Relaxed structures: Cmcm YGe(010) on Pnnm CaBr2(010)

5 cells of YGe(010) on 3 of CaBr2(010), with [100] along [001]; the film is strained by +1.3% and +0.4% in the plane and −0.1% along its normal. The learned potential PET-MAD placed the film on the substrate, for up to three pairs of terminations. DFT then relaxed up to 6 Å on each side of the interface, with the rest of the substrate held and the rest of the film rigid, and the same atoms of each slab alone.

The interface (36 Br, 18 Ca, 30 Ge and 30 Y atoms), relaxed in r2SCAN+rVV10:
114
Lattice="4.3331 0 0 0 19.7867 0 0 0 50.4" pbc="T T F"
Br 0.006 4.556 7.375
Br 0.006 11.151 7.375
Br 0.006 17.747 7.375
Ca 2.171 3.348 8.686
Ca 2.171 9.943 8.686
Ca 2.171 16.539 8.686
Br 0.004 1.597 9.649
Br 0.004 8.193 9.649
Br 0.004 14.788 9.649
Br 2.168 4.977 11.015
Br 2.168 11.573 11.015
Br 2.168 18.169 11.015
Ca 0.002 6.592 12.042
Ca 0.002 13.187 12.042
Ca 0.002 19.783 12.042
Br 2.167 1.485 13.234
Br 2.167 8.081 13.234
Br 2.167 14.676 13.234
Br 0 4.783 14.283
Br 0 11.379 14.283
Br 0 17.974 14.283
Ca 2.167 3.298 15.483
Ca 2.167 9.893 15.483
Ca 2.167 16.489 15.483
Br 0 1.813 16.682
Br 0 8.408 16.682
Br 0 15.004 16.682
Br 2.167 5.11 17.731
Br 2.167 11.706 17.731
Br 2.167 18.301 17.731
Ca 0 0 18.931
Ca 0 6.596 18.931
Ca 0 13.191 18.931
Br 2.167 1.485 20.13
Br 2.167 8.081 20.13
Br 2.167 14.676 20.13
Br 0 4.783 21.179
Br 0 11.379 21.179
Br 0 17.974 21.179
Ca 2.167 3.232 22.383
Ca 2.168 9.792 22.407
Ca 2.167 16.672 22.48
Br 0.003 8.406 23.645
Br 2.165 19.357 23.744
Br 0.002 15.456 23.93
Br 0.001 2.675 24.085
Ca 0 0.056 25.782
Br 2.176 5.8 26.504
Br 2.175 9.698 26.61
Br 2.177 13.59 26.63
Br 2.167 1.682 26.742
Br 2.178 17.549 26.66
Ca 0.009 7.734 26.836
Ca 0.01 15.447 26.962
Y 2.176 5.619 29.462
Y 2.177 9.662 29.521
Y 2.177 13.54 29.537
Y 2.176 1.716 29.566
Y 2.177 17.572 29.582
Ge 0.01 7.634 29.821
Ge 0.011 15.555 29.875
Ge 0.01 3.682 30.048
Ge 0.01 19.537 30.014
Ge 0.01 11.602 30.082
Ge 0.01 1.724 31.832
Ge 0.01 5.649 31.838
Ge 0.01 9.634 31.864
Ge 0.01 13.563 31.866
Ge 0.01 17.562 31.878
Y 2.177 3.703 32.435
Y 2.177 7.63 32.364
Y 2.177 15.566 32.392
Y 2.177 19.528 32.439
Y 2.177 11.599 32.456
Y 0.01 1.712 34.803
Y 0.01 5.67 34.803
Y 0.01 9.627 34.803
Y 0.01 13.585 34.803
Y 0.01 17.542 34.803
Ge 2.177 3.691 35.368
Ge 2.177 7.648 35.368
Ge 2.177 11.605 35.368
Ge 2.177 15.562 35.368
Ge 2.177 19.52 35.368
Ge 2.177 1.713 37.183
Ge 2.177 5.671 37.183
Ge 2.177 9.628 37.183
Ge 2.177 13.585 37.183
Ge 2.177 17.543 37.183
Y 0.011 3.691 37.748
Y 0.011 7.648 37.748
Y 0.011 11.605 37.748
Y 0.011 15.563 37.748
Y 0.011 19.52 37.748
Y 2.178 1.713 40.13
Y 2.178 5.67 40.13
Y 2.178 9.628 40.13
Y 2.178 13.585 40.13
Y 2.178 17.542 40.13
Ge 0.01 3.693 40.708
Ge 0.01 7.651 40.708
Ge 0.01 11.608 40.708
Ge 0.01 15.565 40.708
Ge 0.01 19.523 40.708
Ge 0.011 1.714 42.563
Ge 0.011 5.672 42.563
Ge 0.011 9.629 42.563
Ge 0.011 13.586 42.563
Ge 0.011 17.544 42.563
Y 2.177 3.695 42.978
Y 2.177 7.652 42.978
Y 2.177 11.61 42.978
Y 2.177 15.567 42.978
Y 2.177 19.524 42.978

The strained slab of Cmcm YGe(010) alone (30 Ge and 30 Y atoms), relaxed in r2SCAN+rVV10:
60
Lattice="4.3331 0 0 0 19.7867 0 0 0 26.88" pbc="T T F"
Y 2.176 1.714 6.739
Y 2.176 5.671 6.739
Y 2.176 9.628 6.739
Y 2.176 13.586 6.739
Y 2.176 17.543 6.739
Ge 0.009 3.692 7.129
Ge 0.009 7.649 7.129
Ge 0.009 11.607 7.129
Ge 0.009 15.564 7.129
Ge 0.009 19.521 7.129
Ge 0.009 1.713 9.012
Ge 0.009 5.671 9.013
Ge 0.009 9.628 9.012
Ge 0.009 13.585 9.012
Ge 0.009 17.543 9.013
Y 2.176 3.692 9.579
Y 2.176 7.649 9.579
Y 2.176 11.606 9.579
Y 2.176 15.564 9.579
Y 2.176 19.521 9.579
Y 0.008 1.711 11.968
Y 0.008 5.669 11.968
Y 0.008 9.626 11.968
Y 0.008 13.583 11.968
Y 0.008 17.541 11.968
Ge 2.175 3.689 12.533
Ge 2.175 7.647 12.533
Ge 2.175 11.604 12.533
Ge 2.175 15.561 12.533
Ge 2.175 19.519 12.533
Ge 2.175 1.712 14.348
Ge 2.175 5.67 14.348
Ge 2.175 9.627 14.348
Ge 2.175 13.584 14.348
Ge 2.175 17.541 14.348
Y 0.009 3.69 14.913
Y 0.009 7.647 14.913
Y 0.009 11.604 14.913
Y 0.009 15.562 14.913
Y 0.009 19.519 14.913
Y 2.177 1.712 17.295
Y 2.177 5.669 17.295
Y 2.177 9.627 17.295
Y 2.177 13.584 17.295
Y 2.177 17.541 17.295
Ge 0.008 3.692 17.872
Ge 0.008 7.649 17.872
Ge 0.008 11.607 17.872
Ge 0.008 15.564 17.872
Ge 0.008 19.521 17.872
Ge 0.009 1.713 19.728
Ge 0.009 5.671 19.728
Ge 0.009 9.628 19.728
Ge 0.009 13.585 19.728
Ge 0.009 17.543 19.728
Y 2.175 3.694 20.143
Y 2.175 7.651 20.143
Y 2.175 11.608 20.143
Y 2.175 15.566 20.143
Y 2.175 19.523 20.143

The interface (36 Br, 18 Ca, 30 Ge and 30 Y atoms), relaxed in r2SCAN+rVV10:
114
Lattice="4.3331 0 0 0 19.7867 0 0 0 50.4" pbc="T T F"
Br 0.006 4.556 7.427
Br 0.006 11.151 7.427
Br 0.006 17.747 7.427
Ca 2.171 3.348 8.738
Ca 2.171 9.943 8.738
Ca 2.171 16.539 8.738
Br 0.004 1.597 9.7
Br 0.004 8.193 9.7
Br 0.004 14.788 9.7
Br 2.168 4.977 11.067
Br 2.168 11.573 11.067
Br 2.168 18.169 11.067
Ca 0.002 6.592 12.094
Ca 0.002 13.187 12.094
Ca 0.002 19.783 12.094
Br 2.167 1.485 13.286
Br 2.167 8.081 13.286
Br 2.167 14.676 13.286
Br 0 4.783 14.335
Br 0 11.379 14.335
Br 0 17.974 14.335
Ca 2.167 3.298 15.534
Ca 2.167 9.893 15.534
Ca 2.167 16.489 15.534
Br 0 1.813 16.734
Br 0 8.408 16.734
Br 0 15.004 16.734
Br 2.167 5.11 17.783
Br 2.167 11.706 17.783
Br 2.167 18.301 17.783
Ca 0 0 18.983
Ca 0 6.596 18.983
Ca 0 13.191 18.983
Br 2.167 1.485 20.182
Br 2.167 8.081 20.182
Br 2.167 14.676 20.182
Br 0 4.783 21.231
Br 0 11.379 21.231
Br 0 17.974 21.231
Ca 2.167 3.263 22.356
Ca 2.167 9.884 22.472
Ca 2.167 16.523 22.505
Br 0 1.613 23.303
Br 0 14.838 23.368
Br 0 8.388 23.58
Br 2.167 5.348 24.26
Br 2.167 11.499 25.051
Br 2.167 18.537 25.135
Ca 0 6.339 25.823
Ca 0.001 13.264 25.881
Ca 0.001 0.522 25.963
Br 2.167 2.482 26.215
Br 2.168 15.118 26.312
Br 2.167 8.046 26.591
Ge 0.001 5.065 28.914
Y 2.168 2.982 28.986
Ge 0.002 12.899 28.963
Ge 0.001 0.934 29.057
Y 2.168 14.892 29.115
Ge 0.001 16.884 29.128
Y 2.168 10.944 29.212
Y 2.168 7.038 29.25
Ge 0.002 9.073 29.277
Y 2.168 18.787 29.325
Y 0.002 1.003 31.843
Y 0.002 4.944 31.764
Y 0.002 12.852 31.79
Y 0.002 16.802 31.896
Y 0.002 8.907 31.977
Ge 2.168 2.988 32.456
Ge 2.168 6.901 32.481
Ge 2.168 10.923 32.48
Ge 2.168 14.818 32.477
Ge 2.168 18.812 32.488
Ge 2.168 0.993 34.252
Ge 2.168 4.95 34.252
Ge 2.168 8.907 34.252
Ge 2.168 12.865 34.252
Ge 2.168 16.822 34.252
Y 0.002 2.97 34.818
Y 0.002 6.928 34.818
Y 0.002 10.885 34.818
Y 0.002 14.842 34.818
Y 0.002 18.8 34.818
Y 2.168 0.992 37.209
Y 2.168 4.949 37.209
Y 2.168 8.907 37.209
Y 2.168 12.864 37.209
Y 2.168 16.821 37.209
Ge 0.002 2.97 37.774
Ge 0.002 6.927 37.774
Ge 0.002 10.885 37.774
Ge 0.002 14.842 37.774
Ge 0.002 18.799 37.774
Ge 0.003 0.993 39.547
Ge 0.003 4.95 39.547
Ge 0.003 8.908 39.547
Ge 0.003 12.865 39.547
Ge 0.003 16.822 39.547
Y 2.17 2.967 40.155
Y 2.17 6.925 40.155
Y 2.17 10.882 40.155
Y 2.17 14.839 40.155
Y 2.17 18.797 40.155
Y 0.005 0.993 42.738
Y 0.005 4.95 42.738
Y 0.005 8.907 42.738
Y 0.005 12.865 42.738
Y 0.005 16.822 42.738
Ge 2.173 2.972 42.974
Ge 2.173 6.929 42.974
Ge 2.173 10.887 42.974
Ge 2.173 14.844 42.974
Ge 2.173 18.801 42.974

The strained slab of Cmcm YGe(010) alone (30 Ge and 30 Y atoms), relaxed in r2SCAN+rVV10:
60
Lattice="4.3331 0 0 0 19.7867 0 0 0 28" pbc="T T F"
Ge 0.002 0.999 7.041
Ge 0.002 4.956 7.041
Ge 0.002 8.913 7.041
Ge 0.002 12.87 7.041
Ge 0.002 16.828 7.041
Y 2.169 2.976 7.257
Y 2.169 6.934 7.257
Y 2.169 10.891 7.257
Y 2.169 14.848 7.257
Y 2.169 18.805 7.257
Y 0.001 0.993 9.844
Y 0.001 4.951 9.844
Y 0.001 8.908 9.844
Y 0.001 12.865 9.844
Y 0.001 16.823 9.844
Ge 2.167 2.973 10.469
Ge 2.167 6.93 10.469
Ge 2.167 10.887 10.469
Ge 2.167 14.845 10.469
Ge 2.167 18.802 10.469
Ge 2.167 0.994 12.239
Ge 2.167 4.952 12.239
Ge 2.167 8.909 12.239
Ge 2.167 12.866 12.239
Ge 2.167 16.823 12.239
Y 0 2.972 12.805
Y 0 6.929 12.805
Y 0 10.887 12.805
Y 0 14.844 12.805
Y 0 18.801 12.805
Y 2.167 0.993 15.196
Y 2.167 4.951 15.196
Y 2.167 8.908 15.196
Y 2.167 12.866 15.196
Y 2.167 16.823 15.196
Ge 0 2.971 15.761
Ge 0 6.929 15.761
Ge 0 10.886 15.761
Ge 0 14.844 15.761
Ge 0 18.801 15.761
Ge 0.002 0.995 17.534
Ge 0.002 4.952 17.534
Ge 0.002 8.909 17.534
Ge 0.002 12.867 17.534
Ge 0.002 16.824 17.534
Y 2.169 2.969 18.142
Y 2.169 6.926 18.142
Y 2.169 10.884 18.142
Y 2.169 14.841 18.142
Y 2.169 18.798 18.142
Y 0.004 0.994 20.725
Y 0.004 4.952 20.725
Y 0.004 8.909 20.725
Y 0.004 12.866 20.725
Y 0.004 16.824 20.725
Ge 2.171 2.973 20.961
Ge 2.171 6.931 20.961
Ge 2.171 10.888 20.961
Ge 2.171 14.845 20.961
Ge 2.171 18.803 20.961
